Relaxed crystal structures

Lu6IrO12 (R-3), relaxed in r2SCAN:
{"group": "R-3", "cell": {"a": 9.59, "c": 9.107}, "sites": [["Lu", "18f", 0.0408, 0.2541, 0.6431], ["Ir", "3a", 0, 0, 0], ["O", "18f", 0.0311, 0.2217, 0.399], ["O", "18f", 0.0381, 0.1879, 0.8871]]}

MgW6O12 (R-3), relaxed in r2SCAN:
{"group": "R-3", "cell": {"a": 10.338, "c": 7.357}, "sites": [["W", "18f", 0.1653, 0.0336, 0.1482], ["Mg", "3b", 0, 0, 0.5], ["O", "18f", 0.2221, 0.9137, -0.0143], ["O", "18f", 0.124, 0.1641, 0.3141]]}

ZnW6O12 (R-3), relaxed in r2SCAN:
{"group": "R-3", "cell": {"a": 10.338, "c": 7.378}, "sites": [["W", "18f", 0.1654, 0.0331, 0.1476], ["Zn", "3b", 0, 0, 0.5], ["O", "18f", 0.222, 0.9136, -0.0147], ["O", "18f", 0.1256, 0.1662, 0.312]]}

CaW6O12 (R-3), relaxed in r2SCAN:
{"group": "R-3", "cell": {"a": 10.228, "c": 7.898}, "sites": [["W", "18f", 0.1665, 0.0332, 0.1385], ["Ca", "3b", 0, 0, 0.5], ["O", "18f", 0.2242, 0.9114, -0.0164], ["O", "18f", 0.1283, 0.1692, 0.2887]]}

HfW6O12 (R-3), relaxed in r2SCAN:
{"group": "R-3", "cell": {"a": 10.459, "c": 7.474}, "sites": [["W", "18f", 0.1687, 0.0313, 0.1362], ["Hf", "3b", 0, 0, 0.5], ["O", "18f", 0.2265, 0.9173, -0.0202], ["O", "18f", 0.1226, 0.1611, 0.312]]}

BaW6O12 (R-3), relaxed in r2SCAN:
{"group": "R-3", "cell": {"a": 7.67, "c": 14.117}, "sites": [["W", "18f", 0.2219, 0.0404, 0.0757], ["Ba", "3b", 0, 0, 0.5], ["O", "18f", 0.2023, 0.2368, 0.1645], ["O", "18f", 0.2594, 0.8475, 0.0038]]}

VW6O12 (R-3), relaxed in r2SCAN:
{"group": "R-3", "cell": {"a": 10.371, "c": 7.218}, "sites": [["W", "18f", 0.1654, 0.0346, 0.1518], ["V", "3b", 0, 0, 0.5], ["O", "18f", 0.2206, 0.9133, -0.0118], ["O", "18f", 0.1287, 0.1692, 0.319]]}

MgW6O12 (R3), relaxed in r2SCAN:
{"group": "R3", "cell": {"a": 7.758, "c": 14.045}, "sites": [["W", "9b", 0.2193, 0.0298, 0.0757], ["W", "9b", 0.7921, 0.9817, 0.9221], ["Mg", "3a", 0, 0, 0.2769], ["O", "9b", 0.1905, 0.214, 0.1717], ["O", "9b", 0.7949, 0.7698, 0.8368], ["O", "9b", 0.2429, 0.8334, 0.0046], ["O", "9b", 0.7514, 0.1595, 0.0019]]}

MgW6O12 (R3), relaxed in PBEsol:
{"group": "R3", "cell": {"a": 7.76, "c": 13.996}, "sites": [["W", "9b", 0.2189, 0.0298, 0.0757], ["W", "9b", 0.7921, 0.9814, 0.9215], ["Mg", "3a", 0, 0, 0.2765], ["O", "9b", 0.1908, 0.2149, 0.1713], ["O", "9b", 0.7947, 0.7696, 0.8361], ["O", "9b", 0.2423, 0.8334, 0.0041], ["O", "9b", 0.7521, 0.1601, 0.0013]]}

BeW6O12 (R3), relaxed in PBEsol:
{"group": "R3", "cell": {"a": 7.486, "c": 14.259}, "sites": [["W", "9b", 0.223, 0.031, 0.0755], ["W", "9b", 0.7834, 0.9805, 0.922], ["Be", "3a", 0, 0, 0.3328], ["O", "9b", 0.2017, 0.2306, 0.162], ["O", "9b", 0.7952, 0.7647, 0.8372], ["O", "9b", 0.2538, 0.8223, 0.0013], ["O", "9b", 0.7462, 0.1671, -0.0007]]}

BeW6O12 (R3), relaxed in r2SCAN:
{"group": "R3", "cell": {"a": 7.487, "c": 14.314}, "sites": [["W", "9b", 0.2231, 0.0311, 0.0755], ["W", "9b", 0.7833, 0.9806, 0.9226], ["Be", "3a", 0, 0, 0.3345], ["O", "9b", 0.202, 0.2304, 0.1619], ["O", "9b", 0.7953, 0.7648, 0.8379], ["O", "9b", 0.2548, 0.8226, 0.0017], ["O", "9b", 0.7457, 0.1663, -0.0004]]}

BeW6O12 (R-3), relaxed in r2SCAN:
{"group": "R-3", "cell": {"a": 7.488, "c": 28.639}, "sites": [["W", "18f", 0.778, 0.9696, 0.7881], ["W", "18f", 0.2172, 0.0187, 0.7116], ["Be", "6c", 0, 0, 0.4167], ["O", "18f", 0.7961, 0.7677, 0.8306], ["O", "18f", 0.2028, 0.2329, 0.6685], ["O", "18f", 0.7452, 0.1776, 0.7508], ["O", "18f", 0.2529, 0.8321, 0.7496]]}

BeW6O12 (P1), relaxed in r2SCAN:
{"group": "P1", "cell": {"a": 6.361, "b": 6.457, "c": 6.352, "alpha": 72.21, "beta": 83, "gamma": 91.1}, "sites": [["W", "1a", 0.279, 0.907, 0], ["W", "1a", 0.7286, 0.1246, 0.0025], ["W", "1a", 0.1144, 0.289, 0.011], ["W", "1a", 0.8901, 0.7399, -0.0003], ["W", "1a", 0.9563, 0.9043, 0.324], ["W", "1a", 0.0406, 0.1279, 0.6888], ["Be", "1a", 0.4239, 0.9305, 0.4582], ["O", "1a", 0.4081, 0.1933, 0.0068], ["O", "1a", 0.5975, 0.8327, 0.0006], ["O", "1a", 0.8251, 0.4114, 0.0138], ["O", "1a", 0.1815, 0.6159, 0.0061], ["O", "1a", 0.0748, 0.1984, 0.3451], ["O", "1a", 0.9271, 0.8284, 0.6673], ["O", "1a", 0.2638, 0.8295, 0.3341], ["O", "1a", 0.7553, 0.2183, 0.6844], ["O", "1a", 0.6553, 0.9997, 0.3405], ["O", "1a", 0.3306, 0.9936, 0.667], ["O", "1a", 0.8536, 0.6282, 0.3263], ["O", "1a", 0.1621, 0.4002, 0.6871]]}
